Relaxed point defects in Ga4SeS3 (P63/mmc)

Each is one defect in a periodic cell, named by the atoms that it adds and removes. Nearby atoms may have rearranged, and its site needn't be the most stable one. Unless it was free, the lattice is the bulk crystal's, which may come from another functional.

Se in place of one Ga atom (Ga47S36Se13, charge +1), loosely relaxed in r2SCAN+rVV10:
96
Lattice="10.8659 6.2734 0 0 12.5468 0 0 0 15.7502" pbc="T T T"
Se 10.864 10.468 1.447
Se 7.246 4.204 1.464
Se 3.618 10.476 1.463
S 1.82 1.05 1.62
S 3.639 4.196 1.602
S 5.432 7.336 1.616
S 9.045 7.323 1.621
S 1.817 7.353 1.606
S -0.001 10.476 1.617
S 7.226 10.47 1.601
S 5.432 13.611 1.619
S 9.047 13.627 1.604
Ga 1.893 5.292 2.648
Ga 8.969 11.567 2.648
Ga 0 2.013 2.673
Ga 3.626 2.108 2.682
Ga 9.074 5.242 2.688
Ga 5.424 5.264 2.68
Ga 3.633 8.368 2.679
Ga 7.237 8.381 2.68
Ga 1.789 11.515 2.688
Ga 5.44 11.536 2.679
Ga 7.231 14.642 2.68
Ga 10.864 14.663 2.677
Ga 0 2.091 5.121
Ga 3.619 2.11 5.118
Ga 1.82 5.253 5.094
Ga 5.409 5.261 5.116
Ga 9.078 5.253 5.122
Ga -0.001 8.385 5.116
Ga 3.627 8.361 5.114
Ga 7.244 8.384 5.116
Ga 1.787 11.527 5.122
Ga 5.454 11.534 5.114
Ga 9.044 11.527 5.094
Ga 7.238 14.634 5.115
S 1.807 1.066 6.162
S 3.605 4.211 6.161
S 1.813 7.324 6.155
S 5.434 7.339 6.171
S 9.057 7.341 6.16
S 0 10.467 6.18
S 7.258 10.485 6.159
S 5.431 13.611 6.17
S 9.052 13.598 6.156
Se -0.001 4.208 6.315
Se 7.238 4.201 6.327
Se 3.626 10.474 6.326
S 0 1.98 9.386
Se 0.001 8.367 9.358
Se 7.25 8.352 9.379
Se 3.614 14.629 9.383
S 9.018 5.209 9.533
S 3.661 8.381 9.492
S 1.848 11.48 9.531
S 5.515 11.504 9.55
S 7.211 14.65 9.493
S 5.35 5.224 9.555
S 1.679 5.224 9.776
S 9.192 11.493 9.778
Ga 1.684 1.064 10.514
Ga 9.181 7.338 10.515
Ga 7.214 4.183 10.577
Ga 5.413 7.309 10.594
Ga 1.871 7.437 10.604
Ga 0 10.499 10.552
Ga 3.655 10.462 10.576
Ga 5.455 13.585 10.594
Ga 9 13.708 10.605
Ga 3.633 4.121 10.673
Ga 7.231 10.393 10.669
Se 0.004 4.931 11.262
Ga 1.809 1.048 12.962
Ga 7.234 4.178 13.022
Ga 5.393 7.299 13.035
Ga 9.058 7.32 12.962
Ga 1.822 7.403 13.039
Ga 0.001 10.503 12.99
Ga 3.634 10.453 13.021
Ga 5.479 13.573 13.035
Ga 9.047 13.677 13.037
Ga 3.668 4.134 13.093
Ga 7.196 10.408 13.088
S 9.05 5.237 14.04
S 1.815 11.511 14.04
S 5.439 5.227 14.107
S 1.907 5.295 14.133
S 3.639 8.382 14.12
S 5.427 11.502 14.106
S 8.965 11.564 14.115
S 7.232 14.654 14.122
S 0 1.914 14.24
Se 7.248 8.316 14.272
Se 0.001 8.405 14.271
Se 3.621 14.587 14.273
Ga 0.004 4.136 14.559

Se in place of one Ga atom (Ga47S36Se13, charge -1), loosely relaxed in r2SCAN+rVV10:
96
Lattice="10.8659 6.2734 0 0 12.5468 0 0 0 15.7502" pbc="T T T"
S 8.685 7.131 1.203
Se 3.604 10.39 1.514
S 1.923 13.566 1.46
Se 7.194 16.629 1.509
S 5.306 7.276 1.607
S -0.001 10.452 1.641
S 5.452 13.539 1.648
S 9.066 13.559 1.644
S 3.584 4.161 1.701
S 1.729 7.222 1.704
S 7.272 10.437 1.696
Se 0.017 3.927 1.795
Ga 9.034 5.35 2.529
Ga 7.262 8.234 2.57
Ga 1.78 11.651 2.6
Ga 3.555 14.54 2.639
Ga 5.396 5.229 2.68
Ga 3.567 8.284 2.707
Ga 5.439 11.471 2.688
Ga 7.231 14.545 2.708
Ga 10.83 14.653 2.715
Ga 1.858 5.188 2.848
Ga 9.033 11.517 2.764
Se 10.285 8.565 3.421
Ga 9.099 5.316 4.994
Ga 7.257 8.345 5.033
Ga 1.78 11.585 5.048
Ga 3.646 2.104 5.096
Ga 5.415 5.281 5.113
Ga 3.624 8.363 5.134
Ga 5.463 11.532 5.116
Ga 7.259 14.624 5.132
Ga 9.054 11.553 5.198
Ga 10.855 14.666 5.153
Ga 1.862 5.285 5.273
Ga 0.066 2.263 5.679
S 10.856 16.798 6.121
S 3.671 4.183 6.225
S 5.432 7.344 6.193
S 9.031 7.32 6.245
S 1.821 7.393 6.246
S 7.25 10.429 6.15
S 5.453 13.607 6.194
Se 7.284 4.235 6.271
Se 3.602 10.502 6.306
S 1.896 13.603 6.294
S 9.049 13.648 6.252
Se 0.011 4.427 6.635
Se 3.616 2.11 9.401
Se 7.24 8.38 9.387
Se 10.862 14.651 9.382
S 5.429 5.238 9.536
S 9.051 5.243 9.544
S 3.613 8.375 9.539
S 1.808 11.518 9.546
S 5.425 11.517 9.529
S 7.24 14.647 9.539
S 1.819 5.242 9.566
S 10.862 8.37 9.558
S 9.045 11.518 9.555
Ga 1.793 1.043 10.619
Ga 3.631 4.222 10.618
Ga 7.239 4.192 10.595
Ga 1.825 7.326 10.607
Ga 5.405 7.317 10.593
Ga 9.061 7.317 10.614
Ga 3.62 10.466 10.595
Ga 7.228 10.499 10.597
Ga 10.862 10.469 10.602
Ga 5.45 13.59 10.599
Ga 9.03 13.599 10.604
Ga 10.863 16.765 10.595
Ga 3.625 4.215 13.049
Ga 7.237 4.185 13.035
Ga 1.818 7.313 13.041
Ga 5.398 7.314 13.027
Ga 0.001 10.484 13.025
Ga 3.618 10.463 13.038
Ga 7.228 10.5 13.026
Ga 10.861 10.458 13.037
Ga 5.444 13.589 13.034
Ga 9.034 13.587 13.038
Ga 1.787 1.044 13.056
Ga 9.064 7.316 13.051
S 1.8 5.233 14.1
S 5.433 5.242 14.096
S 3.609 8.368 14.087
S 10.857 8.376 14.097
S 1.804 11.503 14.088
S 5.424 11.515 14.095
S 9.051 11.506 14.09
S 7.239 14.638 14.086
S 9.055 17.769 14.074
Se 7.218 8.392 14.224
Se 3.625 2.105 14.253
Se 10.859 14.648 14.251

Se in place of one Ga atom (Ga47S36Se13, charge -3), loosely relaxed in r2SCAN+rVV10:
96
Lattice="10.8659 6.2734 0 0 12.5468 0 0 0 15.7502" pbc="T T T"
Se 3.621 10.451 1.501
Se 7.245 16.724 1.503
Se 0 4.176 1.555
S 3.622 4.177 1.687
S 1.813 7.311 1.685
S 5.428 7.309 1.653
S 9.059 7.316 1.681
S 0 10.456 1.654
S 7.245 10.451 1.691
S 1.808 13.59 1.68
S 5.437 13.584 1.657
S 9.054 13.585 1.686
Ga 5.418 5.237 2.726
Ga 3.627 8.34 2.724
Ga 7.234 8.35 2.724
Ga 0.001 8.371 2.722
Ga 1.79 11.505 2.724
Ga 5.445 11.509 2.728
Ga 3.631 14.626 2.726
Ga 7.238 14.613 2.727
Ga 9.075 17.778 2.724
Ga 0.001 2.055 2.761
Ga 1.837 5.237 2.761
Ga 9.029 11.512 2.762
Ga 0 2.074 5.2
Ga 1.823 5.231 5.199
Ga 5.419 5.233 5.163
Ga 3.625 8.341 5.162
Ga 7.227 8.343 5.157
Ga 0.001 8.379 5.152
Ga 1.794 11.506 5.162
Ga 5.447 11.506 5.164
Ga 9.044 11.505 5.202
Ga 3.64 14.618 5.16
Ga 7.242 14.614 5.164
Ga 9.073 17.779 5.161
S 3.638 4.161 6.201
S 1.808 7.336 6.202
S 5.422 7.306 6.225
S 9.04 7.306 6.209
S 7.228 10.432 6.199
S 0.001 10.461 6.22
S 1.827 13.581 6.211
S 5.446 13.578 6.226
S 9.062 13.611 6.204
Se 0.001 4.178 6.43
Se 3.62 10.45 6.381
Se 7.246 16.725 6.381
S 2.188 5.415 9.043
S 8.653 11.702 9.016
S 0.001 1.827 9.189
Se 3.601 2.092 9.435
Se 7.278 8.37 9.434
Se 0.003 8.292 9.47
S 5.501 5.228 9.577
S 3.646 8.402 9.574
S 1.818 11.444 9.558
S 5.37 11.497 9.577
S 7.237 14.671 9.575
S 9.045 17.716 9.561
Ga 1.642 1.069 10.486
Ga 3.496 4.311 10.471
Ga 1.845 7.064 10.511
Ga 9.229 7.341 10.489
Ga 7.389 10.586 10.479
Ga 9.042 13.313 10.522
Ga 5.418 7.317 10.571
Ga 0 10.445 10.579
Ga 3.612 10.446 10.62
Ga 5.469 13.584 10.57
Ga 7.255 16.711 10.622
Se 10.803 10.812 11.311
Ga 1.712 1.064 12.946
Ga 3.533 4.272 12.945
Ga 9.155 7.337 12.946
Ga 7.334 10.553 12.95
Ga 1.861 7.187 12.961
Ga 5.401 7.314 12.992
Ga -0.001 10.48 13
Ga 3.619 10.456 13.031
Ga 8.993 13.459 12.97
Ga 5.469 13.585 12.994
Ga 7.246 16.728 13.034
Ga 10.86 10.529 13.524
Se 3.59 2.111 14.128
S 5.411 5.232 14.05
S 9.067 5.247 14.071
S 3.617 8.361 14.077
Se 7.276 8.386 14.127
S 1.798 11.522 14.069
S 5.446 11.503 14.056
S 7.241 14.64 14.089
Se 10.864 14.584 14.116
S -0.001 2.016 14.244
S 1.942 5.29 14.347
S 8.916 11.565 14.365

Se in place of one Ga atom (Ga47S36Se13, charge -2, atomic moments summing to 0.6 μB), loosely relaxed in r2SCAN+rVV10:
96
Lattice="10.8659 6.2734 0 0 12.5468 0 0 0 15.7502" pbc="T T T"
S 8.697 7.128 1.194
Se 0.023 4.177 1.441
S 1.981 13.535 1.377
Se 3.621 10.406 1.533
Se 7.21 16.651 1.547
S 3.595 4.173 1.703
S 1.777 7.312 1.691
S 5.351 7.3 1.655
S 7.28 10.429 1.722
S 5.463 13.555 1.673
S 9.062 13.587 1.663
S 10.86 16.763 1.684
Ga 9.047 5.404 2.589
Ga 7.354 8.242 2.621
Ga 1.793 11.684 2.609
Ga 3.528 14.549 2.628
Ga 1.76 5.197 2.714
Ga 5.395 5.238 2.693
Ga 3.599 8.31 2.728
Ga 5.456 11.482 2.698
Ga 9.127 11.463 2.703
Ga 7.244 14.561 2.726
Ga 10.841 14.665 2.706
Se 10.411 8.432 3.428
Ga 3.587 2.074 5.093
Ga 5.4 5.26 5.121
Ga 9.069 5.348 5.057
Ga 3.621 8.344 5.144
Ga 7.3 8.305 5.081
Ga 5.461 11.516 5.121
Ga 9.095 11.509 5.144
Ga 1.783 11.603 5.063
Ga 7.246 14.604 5.14
Ga 10.848 14.66 5.137
Ga 1.797 5.243 5.163
Ga 10.847 8.424 5.67
S 7.267 10.429 6.13
S 10.856 16.79 6.116
S 3.617 4.175 6.173
S 1.801 7.347 6.207
S 5.421 7.322 6.205
S 5.426 13.595 6.189
S 9.051 13.615 6.225
Se 7.255 4.199 6.298
Se 3.6 10.482 6.313
S 8.957 7.266 6.418
S 1.884 13.574 6.352
Se 0.01 4.365 6.604
Se 3.614 2.115 9.399
Se 7.231 8.389 9.398
Se 10.858 14.653 9.379
S 5.429 5.245 9.535
S 3.612 8.378 9.544
S 5.423 11.52 9.53
S 7.234 14.649 9.544
S 1.814 5.243 9.568
S 9.048 5.242 9.555
S 10.859 8.374 9.574
S 1.805 11.519 9.553
S 9.041 11.519 9.56
Ga 1.794 1.047 10.623
Ga 3.631 4.228 10.616
Ga 7.233 4.194 10.6
Ga 1.821 7.327 10.607
Ga 5.402 7.319 10.601
Ga 9.055 7.32 10.619
Ga 3.62 10.47 10.599
Ga 7.224 10.505 10.606
Ga 10.858 10.475 10.615
Ga 5.443 13.592 10.602
Ga 9.028 13.602 10.605
Ga 10.861 16.763 10.601
Ga 3.628 4.222 13.045
Ga 7.235 4.188 13.041
Ga 1.814 7.321 13.042
Ga 5.399 7.32 13.035
Ga 3.616 10.465 13.041
Ga 7.223 10.504 13.031
Ga 5.443 13.596 13.038
Ga 9.034 13.594 13.04
Ga 10.864 16.751 13.03
Ga 1.789 1.046 13.06
Ga 9.061 7.317 13.055
Ga 10.861 10.467 13.052
S 1.811 5.245 14.094
S 5.433 5.246 14.1
S 3.607 8.372 14.091
S 10.856 8.375 14.093
S 1.801 11.502 14.088
S 5.419 11.521 14.098
S 9.041 11.516 14.09
S 7.239 14.642 14.09
S 9.054 17.769 14.077
Se 7.219 8.397 14.235
Se 3.625 2.114 14.255
Se 10.857 14.649 14.265

S in place of one Ga atom (Ga47S37Se12, charge +1), loosely relaxed in r2SCAN+rVV10:
96
Lattice="10.8659 6.2734 0 0 12.5468 0 0 0 15.7502" pbc="T T T"
Se 7.308 4.274 1.496
Se 3.631 10.428 1.457
S 1.82 1.073 1.647
S 3.66 4.19 1.623
S 1.773 7.242 1.642
S 5.384 7.297 1.586
S 0.032 10.446 1.618
S 7.242 10.469 1.604
S 5.482 13.616 1.601
S 9.066 13.646 1.581
Se 10.848 10.275 1.713
S 9.143 7.436 1.932
Ga 1.822 11.601 2.614
Ga 3.592 14.593 2.612
Ga 5.426 5.251 2.708
Ga 3.59 8.329 2.676
Ga 0.007 8.363 2.696
Ga 7.061 8.418 2.703
Ga 5.44 11.541 2.65
Ga 8.952 11.625 2.674
Ga 7.255 14.65 2.675
Ga 1.954 5.217 2.775
Ga 9.176 17.679 2.795
S 10.034 8.796 3.223
Ga 1.808 11.441 5.043
Ga 3.701 14.675 5.047
Ga 3.626 8.335 5.124
Ga 0.008 8.354 5.145
Ga 7.149 8.407 5.136
Ga 5.451 11.528 5.094
Ga 8.978 11.567 5.107
Ga 7.256 14.62 5.123
Ga 1.924 5.253 5.189
Ga 5.433 5.253 5.151
Ga 9.114 17.69 5.207
Ga 0.018 2.051 5.564
S 1.883 13.552 6.132
S 3.668 4.162 6.229
S 1.826 7.323 6.211
S 5.412 7.316 6.233
S 8.986 7.286 6.164
S 0.06 10.434 6.235
S 7.24 10.476 6.19
S 5.449 13.592 6.169
S 9.058 13.608 6.21
Se 3.638 10.459 6.321
Se 10.86 10.544 6.345
Se 7.244 16.715 6.378
Se 0.002 8.359 9.397
Se 7.244 8.362 9.382
Se 3.622 14.631 9.389
S 0.007 2.085 9.528
S 1.814 5.221 9.531
S 5.429 5.224 9.546
S 3.622 8.359 9.542
S 1.813 11.501 9.539
S 5.437 11.497 9.541
S 9.052 11.497 9.537
S 7.246 14.632 9.541
S 9.057 17.77 9.53
Ga 0.001 4.18 10.587
Ga 3.618 4.2 10.601
Ga 1.837 7.295 10.599
Ga 5.411 7.304 10.599
Ga 9.079 7.302 10.584
Ga 0.002 10.482 10.595
Ga 3.624 10.453 10.597
Ga 7.245 10.476 10.6
Ga 1.793 13.574 10.606
Ga 5.457 13.575 10.601
Ga 9.032 13.574 10.601
Ga 7.246 16.726 10.594
Ga 0 4.174 13.028
Ga 3.617 4.195 13.041
Ga 1.835 7.29 13.037
Ga 5.413 7.299 13.035
Ga 9.084 7.304 13.019
Ga 0.005 10.485 13.032
Ga 3.623 10.45 13.038
Ga 7.248 10.475 13.041
Ga 1.788 13.576 13.045
Ga 5.457 13.578 13.037
Ga 9.034 13.573 13.038
Ga 7.249 16.727 13.036
S 1.8 5.213 14.109
S 5.432 5.221 14.088
S 9.059 5.234 14.091
S 3.621 8.353 14.09
S 10.86 8.363 14.092
S 1.812 11.496 14.094
S 5.438 11.497 14.091
S 9.063 11.493 14.1
S 7.248 14.637 14.094
Se 0.004 8.364 14.232
Se 7.254 8.352 14.244
Se 3.623 14.631 14.248

S in place of one Ga atom (Ga47S37Se12, charge -1), loosely relaxed in r2SCAN+rVV10:
96
Lattice="10.8659 6.2734 0 0 12.5468 0 0 0 15.7502" pbc="T T T"
S 8.737 7.148 1.213
Se 3.615 10.385 1.501
S 1.889 13.583 1.507
Se 7.214 16.634 1.508
S 5.331 7.28 1.61
S 0.011 10.439 1.633
S 5.46 13.536 1.641
S 9.077 13.554 1.638
S 3.592 4.162 1.69
S 1.737 7.205 1.704
S 7.285 10.44 1.691
Se 0.017 3.857 1.896
Ga 9.061 5.363 2.526
Ga 7.298 8.236 2.564
Ga 1.789 11.636 2.594
Ga 3.566 14.542 2.632
Ga 5.409 5.225 2.672
Ga 3.579 8.28 2.698
Ga 5.448 11.466 2.683
Ga 7.24 14.546 2.7
Ga 10.841 14.645 2.713
Ga 9.036 11.522 2.768
Ga 1.88 5.182 2.864
S 10.265 8.647 3.448
Ga 9.118 5.32 4.987
Ga 7.274 8.347 5.021
Ga 1.791 11.569 5.036
Ga 5.425 5.279 5.105
Ga 3.633 8.367 5.126
Ga 5.474 11.531 5.113
Ga 7.268 14.623 5.125
Ga 3.671 14.662 5.082
Ga 9.056 11.558 5.199
Ga 10.865 14.666 5.152
Ga 1.886 5.285 5.283
Ga 0.051 2.259 5.59
S 0.003 10.522 6.123
S 3.691 4.181 6.234
S 5.447 7.347 6.175
S 9.048 7.327 6.227
S 1.833 7.395 6.245
S 7.257 10.428 6.15
S 1.885 13.619 6.226
S 5.462 13.606 6.191
Se 7.299 4.238 6.258
Se 3.612 10.505 6.304
S 9.057 13.65 6.251
Se 0.02 4.399 6.601
Se 3.622 2.099 9.396
Se 0.005 8.37 9.382
Se 7.249 8.37 9.388
S 5.435 5.23 9.537
S 9.057 5.234 9.547
S 3.622 8.368 9.54
S 1.814 11.512 9.545
S 5.431 11.508 9.53
S 7.248 14.639 9.54
S 0.003 2.089 9.557
S 1.825 5.233 9.563
S 9.052 11.51 9.552
Ga 0.002 4.187 10.6
Ga 3.636 4.211 10.616
Ga 7.244 4.184 10.597
Ga 1.834 7.317 10.606
Ga 5.413 7.309 10.594
Ga 9.071 7.309 10.616
Ga 0.005 10.483 10.596
Ga 3.625 10.46 10.596
Ga 7.236 10.49 10.596
Ga 1.799 13.583 10.618
Ga 5.457 13.582 10.598
Ga 9.039 13.591 10.603
Ga 0 4.178 13.035
Ga 3.63 4.205 13.049
Ga 1.826 7.303 13.041
Ga 5.406 7.306 13.028
Ga 0.006 10.475 13.026
Ga 3.623 10.456 13.038
Ga 7.236 10.488 13.026
Ga 5.453 13.581 13.034
Ga 9.041 13.578 13.038
Ga 7.244 16.726 13.036
Ga 1.792 1.036 13.055
Ga 9.074 7.309 13.054
S 0 2.098 14.099
S 1.806 5.223 14.1
S 5.438 5.233 14.095
S 3.616 8.36 14.086
S 1.81 11.495 14.089
S 5.432 11.506 14.091
S 9.057 11.498 14.092
S 7.248 14.631 14.086
S 9.062 17.761 14.076
Se 0.001 8.365 14.25
Se 7.226 8.382 14.227
Se 3.631 14.642 14.253

S in place of one Ga atom (Ga47S37Se12, charge -3), loosely relaxed in r2SCAN+rVV10:
96
Lattice="10.8659 6.2734 0 0 12.5468 0 0 0 15.7502" pbc="T T T"
Se 10.864 10.447 1.55
Se 3.619 10.45 1.506
Se 7.243 16.722 1.51
S 1.804 1.042 1.68
S 3.621 4.176 1.694
S 1.812 7.308 1.689
S 5.429 7.306 1.659
S 9.059 7.314 1.681
S 7.242 10.448 1.696
S 5.435 13.582 1.664
S 9.05 13.583 1.689
S 10.862 16.728 1.66
Ga 5.417 5.234 2.734
Ga 3.627 8.337 2.728
Ga 7.235 8.347 2.728
Ga 1.786 11.505 2.726
Ga 5.443 11.507 2.732
Ga 3.626 14.623 2.73
Ga 7.236 14.611 2.735
Ga 10.864 14.641 2.724
Ga 9.072 17.778 2.73
Ga 1.832 5.233 2.762
Ga 10.864 8.33 2.761
Ga 9.031 11.508 2.764
Ga 1.823 5.23 5.201
Ga 5.418 5.228 5.169
Ga 3.622 8.336 5.165
Ga 7.23 8.339 5.163
Ga 10.864 8.348 5.201
Ga 1.79 11.506 5.164
Ga 5.444 11.504 5.166
Ga 9.046 11.502 5.205
Ga 3.635 14.614 5.166
Ga 7.244 14.609 5.173
Ga 10.864 14.644 5.155
Ga 9.071 17.777 5.168
S 3.635 4.157 6.204
S 1.805 7.333 6.207
S 5.421 7.303 6.225
S 9.044 7.304 6.218
S 7.227 10.43 6.199
S 0 10.454 6.22
S 1.819 13.579 6.219
S 5.443 13.575 6.229
S 9.062 13.605 6.212
Se 0.004 4.176 6.432
Se 3.616 10.448 6.38
Se 7.245 16.722 6.388
S 2.199 5.418 9.045
S 8.615 11.678 9.021
S 0.001 1.986 9.362
Se 7.259 8.348 9.411
Se 3.614 14.63 9.416
Se 0 8.266 9.507
S 1.786 11.44 9.542
S 9.056 17.722 9.544
S 5.504 5.224 9.586
S 3.654 8.422 9.555
S 5.344 11.513 9.593
S 7.301 14.65 9.607
Ga 1.673 1.049 10.486
Ga 3.51 4.299 10.453
Ga 1.879 7.077 10.515
Ga 9.199 7.323 10.492
Ga 7.323 10.565 10.45
Ga 5.405 7.317 10.568
Ga 3.583 10.454 10.623
Ga 5.513 13.624 10.557
Ga 7.268 16.684 10.607
Ga 10.848 16.705 10.594
Ga 9.27 13.056 10.663
S 10.858 11.178 11.341
Ga 1.742 1.066 12.934
Ga 3.529 4.274 12.935
Ga 9.107 7.335 12.936
Ga 7.304 10.549 12.938
Ga 7.247 4.213 13.027
Ga 1.874 7.219 12.964
Ga 5.382 7.336 12.993
Ga 3.588 10.474 13.04
Ga 8.943 13.516 13.033
Ga 5.456 13.613 12.985
Ga 10.852 16.77 13.022
Ga 10.825 10.659 13.427
S 5.393 5.246 14.038
S 5.436 11.52 14.036
Se 3.586 2.126 14.146
S 9.062 5.275 14.097
Se 0.003 8.329 14.141
S 3.617 8.392 14.101
Se 7.254 8.394 14.142
S 10.854 8.406 14.09
S 1.779 11.55 14.094
S 7.209 14.68 14.12
S 1.925 5.297 14.321
S 8.894 11.558 14.358

S in place of one Ga atom (Ga47S37Se12, charge -2, atomic moments summing to 0.6 μB), relaxed in r2SCAN+rVV10:
96
Lattice="10.8659 6.2734 0 0 12.5468 0 0 0 15.7502" pbc="T T T"
Se 10.858 10.445 1.538
Se 3.618 10.452 1.507
Se 7.244 16.72 1.508
S 1.806 1.042 1.681
S 3.619 4.175 1.68
S 1.809 7.311 1.676
S 5.429 7.309 1.657
S 9.059 7.312 1.674
S 7.241 10.453 1.68
S 5.431 13.584 1.666
S 9.051 13.584 1.682
S 10.863 16.727 1.661
Ga 1.829 5.233 2.74
Ga 5.413 5.234 2.724
Ga 3.623 8.335 2.722
Ga -0.001 8.365 2.724
Ga 7.238 8.354 2.718
Ga 1.786 11.506 2.727
Ga 5.445 11.507 2.729
Ga 3.624 14.63 2.731
Ga 7.237 14.608 2.73
Ga 9.072 17.778 2.726
Ga 10.862 8.328 2.754
Ga 9.026 11.509 2.752
Ga 1.817 5.227 5.175
Ga 5.407 5.231 5.161
Ga 3.618 8.332 5.159
Ga 7.233 8.347 5.154
Ga 10.863 8.339 5.192
Ga 0.002 8.367 5.16
Ga 1.786 11.505 5.165
Ga 5.444 11.504 5.163
Ga 9.036 11.506 5.19
Ga 3.627 14.626 5.17
Ga 7.238 14.609 5.166
Ga 9.069 17.779 5.163
S 3.62 4.176 6.216
S 1.81 7.314 6.215
S 5.422 7.307 6.216
S 9.04 7.307 6.213
S 7.228 10.433 6.201
S 1.818 13.58 6.218
S 5.436 13.579 6.225
S 9.059 13.605 6.208
S 10.861 16.727 6.221
Se 7.236 4.178 6.376
Se 3.615 10.443 6.375
Se 10.864 10.451 6.406
S 8.649 11.711 9.053
S 0.009 1.924 9.296
Se 3.611 2.109 9.421
Se 7.253 8.363 9.411
S 1.895 5.245 9.487
Se 0.014 8.311 9.456
S 3.638 8.373 9.546
S 1.801 11.452 9.539
S 9.026 17.732 9.54
S 5.432 5.248 9.574
S 5.339 11.495 9.572
S 7.216 14.697 9.559
Ga 1.671 1.058 10.489
Ga 9.205 7.342 10.481
Ga 7.335 10.581 10.452
Ga 9.015 13.381 10.502
Ga 3.588 4.242 10.604
Ga 7.232 4.187 10.609
Ga 1.87 7.22 10.602
Ga 5.417 7.328 10.597
Ga 3.579 10.437 10.611
Ga 5.459 13.589 10.566
Ga 10.846 16.736 10.573
S 10.765 11.029 11.271
Ga 1.775 1.054 12.939
Ga 9.137 7.339 12.927
Ga 7.322 10.536 12.92
Ga 9.009 13.513 12.946
Ga 3.631 4.238 13.048
Ga 7.263 4.204 13.034
Ga 1.882 7.277 13.035
Ga 5.415 7.325 13.026
Ga 0.005 10.497 12.998
Ga 3.622 10.458 13.033
Ga 5.478 13.596 12.993
Ga 0.066 4.293 13.389
S 5.469 11.504 14.03
S 0.027 2.083 14.123
S 5.458 5.251 14.107
S 9.081 5.271 14.067
S 3.649 8.389 14.125
Se 7.291 8.401 14.141
S 1.808 11.53 14.069
S 7.257 14.652 14.073
S 8.982 11.551 14.243
Se 3.619 14.628 14.197
Se 10.851 14.62 14.154
S 1.949 5.296 14.296
